Relaxed crystal structures

ZnSiAsP (I212121), relaxed in r2SCAN+rVV10:
{"group": "I2_12_12_1", "cell": {"a": 5.455, "b": 5.492, "c": 10.664}, "sites": [["Zn", "4c", 0, 0.25, 0.1174], ["Si", "4c", 0, 0.25, 0.6214], ["As", "4a", 0.2595, 0, 0.25], ["P", "4b", 0.25, 0.5192, 0]]}

BeSnAsP (Cc), relaxed in r2SCAN+rVV10:
{"group": "Cc", "cell": {"a": 7.77, "b": 7.769, "c": 6.733, "beta": 124.97}, "sites": [["Be", "4a", 0, 0.1162, 0], ["Sn", "4a", 0.012, 0.3711, 0.4999], ["As", "4a", 0.3537, 0.1522, 0.2496], ["P", "4a", 0.4066, 0.4004, 0.7501]]}

Mg2Si2As3P (C2), relaxed in r2SCAN+rVV10:
{"group": "C2", "cell": {"a": 11.968, "b": 5.879, "c": 5.841, "beta": 118.64}, "sites": [["Mg", "4c", 0.1211, 0, 0.8647], ["Si", "4c", 0.123, 0.488, 0.3784], ["As", "2a", 0, 0.7036, 0], ["As", "4c", 0.2501, 0.741, 0.7151], ["P", "2b", 0, 0.2852, 0.5]]}

ZnSiAsP (Cc), relaxed in r2SCAN+rVV10:
{"group": "Cc", "cell": {"a": 7.747, "b": 7.742, "c": 6.558, "beta": 125.74}, "sites": [["Si", "4a", 0, 0.1197, 0], ["Zn", "4a", 0.0137, 0.3662, 0.5], ["As", "4a", 0.3737, 0.1304, 0.2501], ["P", "4a", 0.3877, 0.384, 0.7496]]}
